Relaxed structures: SrZrO3/Sr0.5Pb0.5ZrO3 on NdScO3(001)

Each layer is strained to the substrate's lattice, and an alloy is one ordered cell. In a superlattice, the layers' middles were held while the interfaces relaxed.

A superlattice of the two layers (O72Pb6Sr18Zr24), relaxed in r2SCAN:
120
Lattice="5.683 0 0 0 5.683 0 0 0 50.3414" pbc="T T T"
Zr 5.682 0.02 0.005
O 3.934 1.09 0.23
O 4.545 3.969 0.255
O 0.332 0.052 2.109
Pb 0.018 2.769 2.094
O 2.499 2.898 2.108
Sr 2.868 5.528 2.12
O 4.531 3.993 3.908
O 3.947 1.109 4.015
Zr 0.001 0.003 4.215
Zr 2.841 2.841 4.214
O 1.732 4.572 4.421
O 1.154 1.689 4.517
Sr 2.814 0.141 6.325
O 3.181 2.812 6.323
Pb 5.664 2.951 6.321
O 5.36 5.591 6.322
O 1.152 1.691 8.123
O 1.735 4.574 8.238
Zr 0 0 8.43
Zr 2.841 2.841 8.43
O 3.948 1.109 8.622
O 4.531 3.992 8.736
O 0.321 0.093 10.537
Pb 0.022 2.733 10.537
O 2.504 2.869 10.537
Sr 2.87 5.542 10.537
O 4.531 3.992 12.338
O 3.948 1.109 12.453
Zr 0 0 12.645
Zr 2.841 2.841 12.645
O 1.735 4.574 12.837
O 1.152 1.691 12.951
Sr 2.813 0.141 14.752
O 3.179 2.814 14.752
Pb 5.661 2.95 14.752
O 5.362 5.59 14.752
O 1.152 1.69 16.554
O 1.734 4.573 16.663
Zr 0 0 16.858
Zr 2.841 2.842 16.858
O 3.949 1.111 17.051
O 4.529 3.994 17.165
O 0.326 0.091 18.964
Pb 0.019 2.733 18.964
O 2.501 2.874 18.964
Sr 2.869 5.542 18.96
O 4.529 3.995 20.765
O 3.951 1.112 20.862
Zr 2.843 2.844 21.069
Zr 5.682 5.681 21.068
O 1.735 4.573 21.272
O 1.154 1.69 21.376
Sr 2.815 0.157 23.162
O 3.186 2.785 23.174
Pb 5.667 2.916 23.187
O 5.349 5.632 23.173
O 1.139 1.713 25.023
O 1.749 4.592 25.049
Zr 2.838 2.853 25.288
Zr 0.002 5.664 25.275
O 3.996 1.16 25.536
O 4.53 4.004 25.61
O 0.356 0.098 27.364
Sr 5.66 2.668 27.376
O 2.48 2.916 27.366
Sr 2.865 5.53 27.357
O 3.986 1.144 29.174
O 4.542 3.982 29.174
Zr 0 0 29.452
Zr 2.842 2.843 29.456
O 1.143 1.699 29.74
O 1.702 4.542 29.731
Sr 2.82 0.166 31.54
O 3.203 2.754 31.542
Sr 0.021 3.006 31.542
O 5.322 5.593 31.541
O 1.14 1.701 33.347
O 1.701 4.543 33.347
Zr 0 0 33.628
Zr 2.841 2.841 33.628
O 3.982 1.14 33.909
O 4.543 3.982 33.909
O 0.36 0.088 35.717
Sr 5.661 2.677 35.717
O 2.481 2.93 35.717
Sr 2.863 5.518 35.717
O 3.982 1.14 37.525
O 4.543 3.982 37.525
Zr 0 0 37.806
Zr 2.841 2.841 37.806
O 1.14 1.701 38.088
O 1.701 4.543 38.088
Sr 2.82 0.165 39.896
O 3.202 2.753 39.896
Sr 0.022 3.006 39.896
O 5.323 5.595 39.896
O 1.14 1.701 41.703
O 1.701 4.543 41.704
Zr 0 0 41.985
Zr 2.842 2.841 41.984
O 3.982 1.14 42.266
O 4.543 3.981 42.266
O 0.36 0.09 44.074
Sr 5.663 2.678 44.073
O 2.482 2.928 44.073
Sr 2.863 5.518 44.076
O 3.98 1.139 45.888
O 4.541 3.982 45.878
Zr 0 0 46.165
Zr 2.841 2.84 46.161
O 1.14 1.701 46.442
O 1.699 4.54 46.441
Sr 0.023 3.015 48.243
Sr 2.818 0.153 48.261
O 3.201 2.769 48.253
O 5.33 5.585 48.255
O 1.152 1.681 50.012
O 1.688 4.525 50.087
Zr 2.846 2.831 50.333
